Relaxed structures from a DFT study of interstitial H in amorphous InGaZnO4 of low density (4.75 g/cm³)

They can include metastable forms and reference structures, such as a clean host or a free molecule. Learned potentials proposed many of the starting structures, and made any amorphous part.

A periodic cell (Ga24HIn24O96Zn24, charge +1), relaxed in HSE06:
169
Lattice="13.9776 0 0 0 13.9776 0 0 0 13.9776" pbc="T T T"
In 5.868 4.119 0.014
O 2.137 1.37 0.196
In 0.534 4.436 0.205
O 13.218 0.384 0.316
Zn 3.97 0.6 0.32
O 12.781 3.076 0.266
O 13.308 10.233 0.27
O 10.524 12.672 0.265
O 2.309 5.749 0.484
O 10.709 5.367 0.75
Ga 10.649 7.837 0.842
O 10.248 9.677 0.835
O 8.807 7.465 0.918
Ga 8.885 5.632 0.959
O 7.515 11.51 1.1
In 11.651 11.09 1.158
In 5.194 7.52 1.386
Zn 10.836 3.599 1.489
O 6.273 9.214 1.534
In 8.323 9.513 1.466
Ga 12.867 1.717 1.594
Ga 2.009 7.016 1.74
O 0.275 7.652 1.733
O 3.298 8.362 1.703
In 0.833 12.128 1.693
O 4.193 11.424 1.911
O 4.648 0.73 2.029
O 5.742 3.66 2.037
Ga 5.968 11.017 2.03
Zn 1.859 1.344 2.233
O 0.23 4.733 2.23
O 12.861 12.436 2.262
O 2.851 2.992 2.53
O 11.404 7.438 2.482
Ga 3.131 10.025 2.587
O 1.335 10.346 2.598
O 2.03 13.471 2.559
O 11.544 2.384 2.742
O 8.618 4.946 2.672
Ga 4.625 2.409 2.831
O 0.113 1.762 2.897
Zn 3.848 13.184 3.03
In 13.021 6.24 3.093
O 5.473 6.441 3.132
Zn 13.893 9.126 3.108
Ga 1.737 4.218 3.298
Zn 6.752 4.771 3.256
O 2.312 6.092 3.317
O 12.147 10.096 3.263
O 8.935 9.655 3.466
O 6.231 11.008 3.876
Ga 12.47 11.82 3.95
In 10.78 8.692 4.064
Ga 3.949 6.038 4.165
In 9.891 5.128 4.307
O 3.661 9.864 4.298
In 12.961 2.69 4.441
O 11.978 4.93 4.393
O 13.425 7.739 4.516
O 5.11 2.177 4.553
O 11.005 12.692 4.578
Ga 7.656 10.2 4.661
O 0.779 3.76 4.79
O 3.517 4.447 4.931
O 4.121 13.097 4.905
O 9.885 7.038 5.008
O 6.617 5.149 5.196
Zn 6.224 7.109 5.172
In 4.699 11.237 5.433
O 13.485 11.932 5.451
O 9.161 3.744 5.626
O 4.351 7.07 5.59
O 7.213 8.669 5.643
H 0.179 0.413 5.685
Zn 4.926 0.641 5.711
Zn 5.165 3.721 5.651
Zn 3.307 8.589 5.664
Zn 10.059 11.511 5.688
O 8.176 11.547 5.816
O 13.327 0.871 5.857
O 10.377 9.578 5.994
Zn 1.961 4.479 6.084
Zn 12.031 13.333 6.133
O 6.805 0.517 6.261
O 11.983 3.045 6.32
Zn 12.317 4.951 6.433
In 13.969 7.584 6.533
O 1.585 8.891 6.455
Zn 0.31 10.613 6.469
Zn 10.053 2.385 6.582
In 8.946 8.044 6.567
Ga 7.313 12.822 6.801
In 7.68 4.45 6.919
O 0.248 5.565 6.939
O 4.041 9.818 7.103
O 5.777 11.884 7.148
O 10.778 0.683 7.203
O 13.104 9.215 7.433
O 5.867 3.542 7.51
O 10.845 11.957 7.5
O 8.425 6.232 7.566
O 4.463 1.334 7.68
In 12.554 1.733 7.924
O 2.577 4.438 7.897
O 11.599 5.795 8.031
In 11.213 9.878 8.019
O 1.38 11.138 8.007
In 6.765 1.501 8.083
Ga 2.484 9.603 8.1
O 8.487 2.816 8.196
Zn 3.976 3.22 8.263
Ga 9.963 13.377 8.335
O 8.159 13.499 8.292
O 9.928 8.248 8.441
Ga 0.866 4.57 8.498
Zn 4.88 11.008 8.468
O 0.27 2.804 8.624
Ga 9.939 6.383 8.627
O 13.418 0.146 9.036
O 11.25 2.849 9.222
O 1.507 8.636 9.33
Zn 13.971 9.879 9.343
Ga 4.121 0.77 9.411
O 2.649 13.66 9.384
Ga 2.114 11.939 9.535
O 3.5 10.722 9.649
In 1.133 1.196 9.7
Ga 9.499 3.298 9.686
O 12.227 10.583 9.681
In 12.04 4.668 9.839
O 5.896 0.841 9.941
O 0.022 5.37 9.889
O 3.129 2.264 9.997
O 9.823 5.128 9.966
O 10.548 13.433 10.045
In 12.498 12.597 10.151
O 0.648 11.62 10.557
Zn 2.015 8.159 11.08
O 8.894 2.455 11.201
Zn 9.614 0.507 11.378
Zn 0.964 5.5 11.544
O 2.688 6.488 11.621
O 1.164 1.028 11.717
O 11.767 4.244 11.863
In 6.384 0.814 11.974
O 11.352 1.019 12.227
In 2.865 2.38 12.194
O 12.645 12.414 12.214
O 0.882 9.074 12.314
O 1.414 3.846 12.448
O 8.107 13.742 12.441
O 4.385 0.765 12.485
In 0.275 11.066 12.53
Ga 11.571 2.72 12.833
O 4.18 3.937 12.804
Ga 8.513 3.117 12.936
Ga 3.487 5.645 13.034
Zn 11.781 5.741 13.063
O 13.769 6.088 13.088
O 6.839 2.423 13.159
Ga 0.901 0.28 13.335
O 11.627 7.66 13.318
Ga 11.805 13.596 13.305
O 7.897 4.756 13.671
In 13.623 8.155 13.689
O 1.307 12.483 13.67
O 10.013 2.749 13.883
O 5.114 6.192 13.85
Zn 8.579 12.687 13.972

A periodic cell (Ga24HIn24O96Zn24, charge +1), relaxed in r2SCAN:
169
Lattice="13.9776 0 0 0 13.9776 0 0 0 13.9776" pbc="T T T"
Zn 8.573 12.676 0.017
In 5.839 4.107 0.06
O 2.174 1.251 0.189
O 12.799 3.045 0.248
In 0.506 4.442 0.193
O 13.226 0.307 0.314
Zn 4.077 0.58 0.272
O 10.507 12.664 0.302
O 13.29 10.296 0.375
O 2.273 5.762 0.477
O 10.738 5.353 0.749
Ga 10.626 7.84 0.848
O 10.227 9.685 0.817
Ga 8.911 5.599 1.025
O 8.787 7.436 0.968
O 7.506 11.536 1.141
In 11.593 11.109 1.319
In 5.209 7.516 1.362
Zn 10.909 3.617 1.546
In 8.31 9.509 1.5
Ga 12.888 1.668 1.553
O 3.309 8.38 1.635
O 6.246 9.243 1.57
Ga 1.998 7.057 1.718
In 0.699 12.059 1.717
O 0.256 7.678 1.769
O 4.168 11.47 1.964
O 4.403 0.695 2.078
Zn 1.95 1.316 2.144
O 5.747 3.598 2.086
Ga 5.962 11.049 2.078
O 0.208 4.759 2.212
O 2.841 3.046 2.43
O 12.778 12.542 2.39
O 11.419 7.497 2.479
Ga 3.132 10.001 2.578
O 1.339 10.3 2.564
O 11.61 2.341 2.735
O 8.659 4.87 2.723
O 0.218 1.769 2.769
Ga 4.555 2.414 2.862
O 1.794 13.43 2.915
In 12.995 6.245 3.105
O 5.526 6.423 3.104
Zn 3.75 13.118 3.089
Ga 1.751 4.272 3.238
Zn 13.863 9.178 3.182
Zn 6.777 4.741 3.252
O 2.338 6.143 3.295
O 12.117 10.193 3.373
O 8.959 9.674 3.478
O 6.248 11.06 3.919
Ga 3.988 6.046 4.131
In 10.8 8.687 4.126
Ga 12.46 11.938 4.138
O 3.698 9.784 4.273
In 13.087 2.601 4.39
O 11.983 4.9 4.401
In 9.883 5.063 4.42
O 13.35 7.775 4.541
O 4.968 2.088 4.581
Zn 0.859 13.576 4.623
O 0.792 3.853 4.73
Ga 7.704 10.235 4.689
O 3.531 4.44 4.857
O 9.84 7.019 5.008
O 0.116 11.779 4.992
O 11.168 12.798 4.994
O 3.889 13.031 4.991
Zn 6.295 7.088 5.15
O 6.649 5.103 5.179
In 4.689 11.186 5.444
O 13.887 0.909 5.544
Zn 5.142 3.68 5.612
O 4.421 7.034 5.583
O 7.214 8.688 5.646
Zn 3.333 8.523 5.665
Zn 4.807 0.56 5.76
O 8.27 11.594 5.788
O 9.298 3.745 5.875
Zn 10.19 11.509 5.904
Zn 1.985 4.48 6.042
O 10.388 9.534 6.056
H 10.936 0.007 6.243
O 6.702 0.465 6.205
O 12.16 2.908 6.303
Zn 12.38 4.856 6.383
Zn 0.369 10.59 6.415
O 1.623 8.811 6.471
In 13.95 7.563 6.552
In 8.935 8.016 6.604
Ga 7.342 12.821 6.757
O 0.248 5.533 6.93
In 7.633 4.411 6.961
O 10.837 0.528 7.101
Zn 10.314 2.615 7.063
O 4.049 9.792 7.088
O 5.822 11.839 7.13
In 12.97 1.256 7.376
O 13.126 9.275 7.388
O 5.77 3.507 7.452
O 8.361 6.215 7.602
O 4.419 1.25 7.697
O 10.554 11.704 7.822
O 2.542 4.356 7.857
In 6.718 1.445 8.049
O 11.545 5.61 7.973
O 1.378 11.096 8.001
Ga 2.501 9.555 8.106
In 11.207 9.754 8.146
Zn 3.938 3.146 8.211
O 8.158 13.593 8.24
O 8.276 2.846 8.338
Ga 0.82 4.439 8.445
Zn 4.874 11.025 8.447
Ga 9.946 13.313 8.392
O 9.958 8.12 8.489
O 0.191 2.671 8.553
Ga 9.919 6.263 8.622
O 13.521 13.939 8.931
O 10.95 2.734 9.006
O 1.508 8.594 9.345
Zn 0.03 9.855 9.356
O 2.646 13.621 9.43
Ga 4.108 0.735 9.459
Ga 2.116 11.901 9.535
O 3.51 10.681 9.623
In 1.104 1.154 9.709
In 11.993 4.404 9.731
Ga 9.333 3.287 9.787
O 12.272 10.468 9.793
O 5.887 0.811 9.948
O 13.941 5.19 9.859
O 3.098 2.241 10.001
O 9.789 5.083 10.02
In 12.491 12.525 10.116
O 10.586 13.488 10.068
O 0.677 11.575 10.586
Zn 1.942 8.104 11.113
O 8.802 2.409 11.313
Zn 9.624 0.499 11.407
Zn 0.904 5.447 11.493
O 2.636 6.429 11.596
O 1.134 0.998 11.73
O 11.743 4.172 11.817
In 6.441 0.841 11.955
In 2.852 2.349 12.194
O 12.662 12.416 12.197
O 11.348 1 12.251
O 1.412 3.828 12.447
O 0.855 9.046 12.367
O 4.412 0.747 12.452
O 8.133 13.717 12.456
In 0.249 11.041 12.561
O 4.164 3.9 12.825
Ga 11.552 2.698 12.861
Ga 3.442 5.608 13.024
Zn 11.753 5.719 12.991
O 13.732 6.076 13.043
Ga 8.495 3.059 13.076
Ga 0.893 0.209 13.326
O 6.817 2.353 13.309
O 11.59 7.64 13.313
Ga 11.785 13.552 13.307
In 13.575 8.146 13.74
O 1.329 12.434 13.744
O 7.887 4.72 13.757
O 5.083 6.164 13.838
O 10.032 2.72 13.968

A periodic cell (Ga24HIn24O96Zn24, charge +1), relaxed in HSE06:
169
Lattice="13.9776 0 0 0 13.9776 0 0 0 13.9776" pbc="T T T"
Zn 8.577 12.667 0.01
In 5.834 4.109 0.051
O 2.175 1.232 0.191
O 12.789 3.065 0.234
In 0.485 4.477 0.181
O 13.22 0.33 0.319
Zn 4.059 0.549 0.273
O 13.255 10.271 0.327
O 10.52 12.641 0.287
O 2.257 5.785 0.452
O 10.726 5.355 0.753
O 10.221 9.674 0.849
Ga 10.628 7.832 0.861
Ga 8.906 5.601 1.025
O 8.791 7.434 0.974
O 7.493 11.521 1.129
In 5.196 7.51 1.349
In 11.603 11.091 1.296
Ga 12.895 1.708 1.543
O 6.238 9.231 1.524
In 8.295 9.502 1.478
Zn 10.867 3.606 1.558
Ga 1.989 7.057 1.713
O 0.251 7.674 1.737
O 3.312 8.373 1.674
In 0.715 12.084 1.735
O 4.166 11.463 1.96
O 4.408 0.696 2.079
Zn 1.958 1.322 2.149
O 5.756 3.591 2.067
Ga 5.952 11.027 2.062
O 0.206 4.784 2.198
O 12.786 12.497 2.381
O 2.852 3.045 2.452
O 11.424 7.497 2.494
O 1.326 10.301 2.519
Ga 3.116 10.01 2.582
O 11.629 2.353 2.744
O 8.679 4.86 2.725
O 0.226 1.799 2.752
Ga 4.57 2.413 2.856
O 1.802 13.434 2.933
In 12.992 6.243 3.124
O 5.527 6.407 3.071
Zn 3.763 13.122 3.097
Ga 1.739 4.272 3.22
Zn 6.787 4.735 3.243
Zn 13.851 9.161 3.152
O 2.354 6.122 3.267
O 12.103 10.169 3.37
O 8.911 9.667 3.459
O 6.209 11.015 3.908
Ga 3.997 6.041 4.105
In 10.733 8.703 4.09
Ga 12.463 11.903 4.132
O 3.614 9.864 4.304
In 13.112 2.574 4.396
O 11.954 4.933 4.415
In 9.867 5.076 4.44
O 13.454 7.74 4.527
O 4.992 2.105 4.573
O 0.787 3.86 4.717
Ga 7.68 10.238 4.687
Zn 0.884 13.531 4.661
O 3.545 4.459 4.87
O 9.8 7.034 4.987
O 0.114 11.751 4.998
O 11.194 12.774 5.004
O 3.906 13.046 5.002
O 6.671 5.109 5.176
Zn 6.301 7.087 5.165
O 13.913 0.896 5.544
O 4.421 7.065 5.528
In 4.684 11.205 5.457
Zn 5.154 3.695 5.612
Zn 3.338 8.55 5.664
O 7.223 8.695 5.66
O 8.249 11.635 5.729
Zn 4.813 0.589 5.766
O 9.302 3.765 5.903
Zn 10.161 11.513 5.895
Zn 1.991 4.482 6.031
O 10.383 9.53 6.03
O 6.698 0.477 6.237
O 12.188 2.89 6.298
H 10.968 13.966 6.262
Zn 12.374 4.851 6.388
Zn 0.395 10.57 6.432
In 13.975 7.557 6.543
O 1.639 8.797 6.51
In 8.942 8.027 6.601
Ga 7.344 12.829 6.76
O 0.232 5.532 6.941
In 7.63 4.423 6.976
O 10.872 0.507 7.116
Zn 10.345 2.621 7.06
O 4.062 9.789 7.102
O 5.841 11.823 7.127
In 13.003 1.235 7.368
O 13.127 9.25 7.38
O 5.768 3.534 7.455
O 8.355 6.232 7.598
O 4.425 1.274 7.72
O 10.479 11.668 7.82
O 2.529 4.354 7.854
O 11.521 5.611 7.982
O 1.403 11.091 8.02
In 6.71 1.457 8.066
Ga 2.522 9.55 8.128
In 11.217 9.76 8.127
Zn 3.944 3.173 8.243
O 8.171 13.599 8.233
O 8.232 2.872 8.367
Ga 0.808 4.406 8.431
Ga 9.95 13.297 8.398
O 0.246 2.618 8.516
O 9.961 8.138 8.474
Zn 4.928 10.975 8.459
Ga 9.904 6.284 8.626
O 13.525 13.934 8.943
O 10.925 2.773 9.004
O 1.531 8.606 9.37
Zn 0.049 9.869 9.356
O 2.659 13.615 9.445
Ga 4.111 0.743 9.47
O 3.545 10.683 9.636
Ga 2.146 11.89 9.557
In 1.115 1.133 9.718
In 11.953 4.434 9.742
Ga 9.31 3.312 9.79
O 12.287 10.501 9.752
O 13.924 5.12 9.856
O 5.89 0.807 9.957
O 3.103 2.236 10.024
O 9.76 5.11 10.024
In 12.5 12.535 10.132
O 10.595 13.477 10.069
O 0.707 11.561 10.607
Zn 1.976 8.117 11.137
O 8.82 2.425 11.317
Zn 9.618 0.499 11.405
Zn 0.907 5.423 11.477
O 2.637 6.415 11.582
O 1.135 1.004 11.735
O 11.702 4.175 11.814
In 6.429 0.832 11.962
In 2.85 2.347 12.204
O 12.7 12.445 12.198
O 11.326 1.001 12.277
O 0.875 9.05 12.387
O 4.415 0.74 12.458
O 1.424 3.829 12.476
O 8.115 13.713 12.451
In 0.263 11.039 12.572
O 4.162 3.894 12.831
Ga 11.529 2.705 12.865
Ga 3.433 5.598 13.014
Zn 11.73 5.724 12.99
O 13.714 6.078 13.012
Ga 8.484 3.07 13.068
Ga 0.881 0.213 13.327
O 6.808 2.367 13.277
O 11.586 7.644 13.324
Ga 11.794 13.555 13.313
In 13.569 8.143 13.717
O 7.875 4.723 13.764
O 5.07 6.162 13.833
O 1.309 12.44 13.761
O 10.011 2.727 13.972

A periodic cell (Ga24HIn24O96Zn24, charge -1), relaxed in r2SCAN:
169
Lattice="13.9776 0 0 0 13.9776 0 0 0 13.9776" pbc="T T T"
In 5.85 4.048 0.067
O 13.349 0.219 0.19
O 2.129 1.356 0.17
O 13.332 10.273 0.214
O 10.548 12.566 0.179
Zn 3.948 0.606 0.341
In 0.515 4.309 0.312
O 12.695 2.976 0.397
O 2.339 5.658 0.546
O 10.659 5.432 0.612
O 10.245 9.556 0.709
Ga 10.635 7.68 0.784
O 8.751 7.409 0.878
Ga 8.835 5.57 0.957
In 11.621 10.986 1.144
O 7.586 11.505 1.113
In 5.273 7.483 1.363
In 8.36 9.453 1.449
Ga 12.643 1.36 1.546
Zn 10.961 3.667 1.463
O 6.292 9.224 1.481
In 0.8 12.082 1.541
O 3.37 8.325 1.596
H 11.176 0.922 1.69
Ga 2.048 7.013 1.725
O 0.335 7.679 1.792
O 4.254 11.449 1.882
O 4.663 0.711 2.033
Ga 6.025 11.025 2.014
O 5.671 3.667 2.108
Zn 1.613 1.371 2.22
O 12.847 12.422 2.222
O 0.265 4.732 2.315
O 1.414 10.271 2.29
O 11.408 7.317 2.437
O 1.965 13.495 2.42
O 2.764 2.929 2.521
Ga 3.19 10.005 2.452
O 8.593 4.953 2.668
O 13.807 1.796 2.83
Ga 4.544 2.379 2.845
Zn 3.754 13.193 2.982
In 13.141 6.346 3.136
O 5.533 6.466 3.15
O 12.029 10.037 3.107
O 11.158 3.263 3.275
Zn 6.792 4.757 3.289
O 2.354 6.146 3.345
Ga 1.802 4.25 3.358
Zn 0.079 9.363 3.39
O 8.986 9.585 3.447
O 6.289 10.95 3.861
Ga 12.59 11.665 3.88
In 10.829 8.559 4.043
In 10.12 4.883 4.217
Ga 4.005 6.053 4.179
O 3.642 9.805 4.195
In 12.918 2.903 4.509
O 5.009 2.139 4.575
O 13.42 7.903 4.556
O 12.256 5.231 4.673
Ga 7.748 10.179 4.653
O 0.071 11.009 4.708
O 11.227 12.515 4.703
O 0.863 3.713 4.831
O 4.107 13.057 4.842
O 3.504 4.452 4.901
O 9.878 6.875 4.942
Zn 6.289 7.126 5.137
O 6.539 5.139 5.214
In 4.709 11.182 5.328
Zn 11.833 0.007 5.591
Zn 5.139 3.691 5.647
O 9.058 3.694 5.569
O 4.421 7.07 5.614
Zn 3.324 8.557 5.594
Zn 4.914 0.577 5.692
O 7.285 8.662 5.66
O 8.322 11.608 5.684
O 13.212 1.169 5.8
Zn 10.21 11.398 5.85
O 10.464 9.451 6.01
Zn 1.974 4.471 6.136
O 6.822 0.511 6.165
Zn 0.395 10.502 6.429
O 11.8 3.269 6.488
In 13.963 7.55 6.549
In 9.025 7.903 6.53
O 1.67 8.739 6.514
Zn 9.978 2.453 6.647
Zn 12.299 5.114 6.6
Ga 7.379 12.822 6.679
In 7.666 4.438 6.889
O 0.326 5.561 7.029
O 4.076 9.823 7.016
O 5.867 11.836 7.008
O 10.656 0.671 7.114
O 5.862 3.498 7.5
O 13.152 9.21 7.489
O 8.447 6.172 7.635
O 4.51 1.256 7.659
O 10.698 11.784 7.693
In 12.56 1.75 7.801
O 2.636 4.415 7.929
O 1.434 11.099 7.912
In 6.793 1.435 8.049
Ga 2.553 9.556 8.072
In 11.215 9.762 8.129
O 8.489 2.794 8.215
Zn 4.015 3.165 8.244
O 11.659 5.899 8.233
O 8.12 13.492 8.245
Zn 4.9 11.082 8.34
Ga 9.939 13.357 8.304
O 9.875 8.198 8.502
Ga 0.932 4.582 8.573
O 0.237 2.848 8.674
Ga 9.926 6.344 8.751
O 13.406 0.144 8.963
O 11.254 2.743 9.295
O 2.656 13.65 9.303
Ga 4.142 0.737 9.406
O 1.586 8.638 9.354
Zn 0.04 9.836 9.351
Ga 2.144 11.925 9.441
In 1.125 1.182 9.628
O 3.57 10.748 9.551
Ga 9.508 3.234 9.718
O 12.269 10.5 9.761
O 5.912 0.801 9.946
In 12.106 4.557 9.867
O 3.158 2.251 9.963
O 9.828 5.051 10.05
O 0.073 5.372 9.966
In 12.481 12.572 10.039
O 10.542 13.472 10.01
O 0.689 11.584 10.459
Zn 1.985 8.05 11.089
O 8.843 2.397 11.224
Zn 9.623 0.484 11.381
O 1.227 0.971 11.64
Zn 0.935 5.452 11.66
O 2.689 6.41 11.654
O 11.879 4.173 11.9
In 6.389 0.772 11.988
O 12.657 12.368 12.095
In 2.859 2.346 12.179
O 11.334 0.978 12.265
O 0.856 8.997 12.284
In 0.275 11.015 12.428
O 8.123 13.683 12.418
O 4.377 0.721 12.492
O 1.363 3.768 12.508
O 4.18 3.882 12.809
Ga 11.565 2.672 12.885
Ga 8.495 3.081 12.962
Zn 11.833 5.735 13.007
Ga 3.488 5.589 13.081
Ga 0.999 0.189 13.247
O 13.803 6.032 13.217
O 6.842 2.332 13.251
O 11.671 7.652 13.262
Ga 11.853 13.505 13.253
O 1.431 12.389 13.53
O 7.843 4.72 13.643
O 5.138 6.132 13.844
In 13.641 8.155 13.774
O 10.005 2.796 13.91
Zn 8.62 12.634 13.933

A periodic cell (Ga24HIn24O96Zn24, charge -1), relaxed in HSE06:
169
Lattice="13.9776 0 0 0 13.9776 0 0 0 13.9776" pbc="T T T"
In 5.848 4.05 0.054
O 13.345 0.233 0.192
O 2.138 1.334 0.174
O 13.29 10.239 0.173
O 10.558 12.546 0.182
Zn 3.945 0.578 0.344
In 0.492 4.35 0.293
O 12.685 2.994 0.385
O 2.321 5.686 0.51
O 10.655 5.434 0.622
O 10.235 9.548 0.734
Ga 10.634 7.674 0.788
O 8.752 7.404 0.877
Ga 8.834 5.568 0.953
In 11.627 10.961 1.141
O 7.562 11.489 1.092
In 5.252 7.479 1.356
O 6.276 9.212 1.442
In 8.335 9.447 1.407
Ga 12.652 1.39 1.532
Zn 10.943 3.66 1.48
O 3.368 8.323 1.635
In 0.814 12.104 1.577
H 11.179 0.947 1.69
Ga 2.036 7.013 1.715
O 0.325 7.661 1.748
O 4.246 11.442 1.878
O 4.667 0.712 2.035
Ga 6.011 11.006 2.001
O 5.679 3.657 2.085
Zn 1.623 1.373 2.232
O 12.853 12.375 2.219
O 0.258 4.759 2.292
O 1.404 10.277 2.272
O 11.411 7.331 2.445
O 2.771 2.93 2.542
Ga 3.176 10.012 2.464
O 1.972 13.499 2.454
O 8.61 4.934 2.66
O 13.811 1.81 2.822
Ga 4.555 2.381 2.841
Zn 3.77 13.199 2.998
O 5.538 6.45 3.122
In 13.14 6.359 3.148
O 12.01 10.015 3.126
O 11.182 3.284 3.299
Ga 1.781 4.254 3.333
Zn 6.804 4.747 3.275
O 2.382 6.114 3.304
Zn 0.091 9.367 3.405
O 8.921 9.596 3.41
O 6.245 10.921 3.851
Ga 12.577 11.641 3.884
In 10.718 8.575 3.987
In 10.12 4.897 4.227
Ga 4.016 6.04 4.156
O 3.581 9.869 4.223
In 12.925 2.875 4.517
O 13.627 7.846 4.54
O 5.027 2.155 4.569
Ga 7.713 10.184 4.647
O 12.208 5.306 4.689
O 0.058 11.004 4.719
O 11.227 12.501 4.703
O 0.838 3.751 4.812
O 3.516 4.465 4.92
O 9.8 6.898 4.9
O 4.115 13.07 4.86
Zn 6.297 7.122 5.13
O 6.556 5.137 5.206
In 4.699 11.203 5.344
Zn 11.795 0.001 5.607
Zn 5.15 3.702 5.65
O 9.095 3.733 5.616
O 4.425 7.091 5.563
Zn 3.34 8.58 5.601
O 8.296 11.633 5.638
Zn 4.916 0.603 5.699
O 7.289 8.667 5.661
O 13.203 1.142 5.791
Zn 10.177 11.391 5.831
O 10.451 9.443 5.976
Zn 1.978 4.472 6.123
O 6.817 0.521 6.191
Zn 0.433 10.497 6.435
O 11.848 3.255 6.48
In 0.041 7.55 6.548
In 9.023 7.911 6.526
Zn 12.309 5.109 6.606
O 1.704 8.745 6.557
Zn 10.01 2.483 6.697
Ga 7.376 12.829 6.679
In 7.667 4.453 6.896
O 0.321 5.566 7.044
O 4.098 9.823 7.035
O 5.877 11.829 7.008
O 10.667 0.67 7.139
O 5.872 3.516 7.506
O 13.158 9.19 7.467
O 8.436 6.191 7.635
O 4.517 1.28 7.682
O 10.652 11.759 7.676
In 12.59 1.733 7.794
O 2.626 4.404 7.925
O 1.452 11.098 7.939
In 6.79 1.447 8.059
Ga 2.581 9.561 8.1
In 11.231 9.764 8.101
O 8.474 2.802 8.228
O 11.633 5.886 8.241
O 8.127 13.49 8.237
Zn 4.025 3.188 8.282
Ga 9.94 13.341 8.31
Zn 4.956 11.038 8.359
O 9.887 8.21 8.481
O 0.281 2.792 8.636
Ga 0.922 4.544 8.559
Ga 9.911 6.358 8.752
O 13.406 0.137 8.989
O 11.242 2.772 9.251
Zn 0.064 9.853 9.336
O 2.67 13.647 9.326
Ga 4.147 0.747 9.419
O 1.612 8.651 9.376
Ga 2.171 11.917 9.471
In 1.133 1.157 9.642
O 3.603 10.752 9.567
Ga 9.499 3.247 9.721
O 12.287 10.526 9.712
In 12.073 4.568 9.87
O 5.919 0.802 9.951
O 3.168 2.248 9.989
O 9.798 5.066 10.048
O 0.057 5.298 9.96
O 10.542 13.45 10.015
In 12.481 12.573 10.059
O 0.721 11.568 10.49
Zn 2.018 8.071 11.113
O 8.866 2.405 11.229
Zn 9.618 0.474 11.385
O 1.235 0.972 11.65
Zn 0.947 5.427 11.638
O 2.694 6.399 11.634
O 11.828 4.163 11.889
In 6.384 0.766 11.991
O 12.681 12.38 12.101
In 2.862 2.34 12.195
O 11.314 0.971 12.294
O 0.886 9.001 12.315
O 8.105 13.677 12.419
O 4.388 0.714 12.498
O 1.375 3.762 12.532
In 0.287 11.01 12.45
O 4.18 3.879 12.813
Ga 11.538 2.672 12.893
Ga 8.488 3.087 12.956
Zn 11.806 5.729 13
Ga 3.486 5.585 13.066
O 6.834 2.346 13.218
O 13.781 6.028 13.168
Ga 0.993 0.188 13.252
O 11.66 7.647 13.264
Ga 11.856 13.498 13.265
O 7.835 4.721 13.644
O 1.409 12.39 13.563
O 5.126 6.133 13.841
In 13.631 8.142 13.751
O 9.985 2.801 13.921
Zn 8.625 12.627 13.933
